Trigonal Cs3K3Sb2 from first principles

This crystal was derived from Cs3Na3As2 (R-3m; itself a constructed crystal) by replacing Na by K, then replacing As by Sb.

The geometry is from r2SCAN (VASP, 450 eV cutoff) under symmetry constraints. Values from the hybrid HSE06 (VASP) and PBEsol (Quantum ESPRESSO) follow a separate relaxation.

Computing times, on virtual CPUs of a shared AMD EPYC server
Method | k-points | One run
r2SCAN (VASP) | 5×5×5 | not given
r2SCAN (GPAW) | 5×5×5 | 51 min on 8 CPUs
PBEsol (Quantum ESPRESSO) | 5×5×5 | not given
HSE06 (VASP) | 2×2×2 | not given
One run is the wall time to compute the 8-atom cell from scratch, at fixed geometry with those k-points, plus any analysis of its bands, orbitals and charges, which differs between methods. Semilocal runs correct the energies, forces and stresses of HSE06 (VASP) for a coarse k-mesh, and a single run's time leaves them out.

A machine-learned potential finds that this structure, once disturbed, distorts and gains at least 111 meV per atom. Spin-orbit coupling is left out of the properties listed below, though the crystal holds Sb. The HSE06 k-mesh is coarse, which can put its gap about 0.1 eV off.

The crystal is trigonal (R-3m). Its primitive cell in POSCAR format:
Cs3K3Sb2
1.0
-7.3697 0 0
3.6849 -6.3824 0
3.6849 2.1275 9.8601
K Sb Cs
3 2 3
Direct
0.5 0.5 0.5
0 0 0.5
0.5 0 0.5
0.5158 0.2579 0.7738
0.4842 0.7421 0.2262
0 0 0
0.7709 0.3855 0.1564
0.2291 0.6145 0.8436

Property | Method and value
Band gap (eV) | r2SCAN gives 0.00, HSE06 gives 0.17, PBEsol gives 0.00
Formation energy (eV/atom) | r2SCAN gives −0.371, HSE06 gives −0.284, PBEsol gives −0.247
Volume per atom (Å³) | r2SCAN gives 57.97, HSE06 gives 58.68, PBEsol gives 54.41

It has no band gap in r2SCAN. The hybrid LC-ωPBE in the program VASP has no result, as it failed a test of convergence.

At 0 K, SG4 in the program VASP finds it unstable, with imaginary vibration at the zone centre (down to 59i cm⁻¹).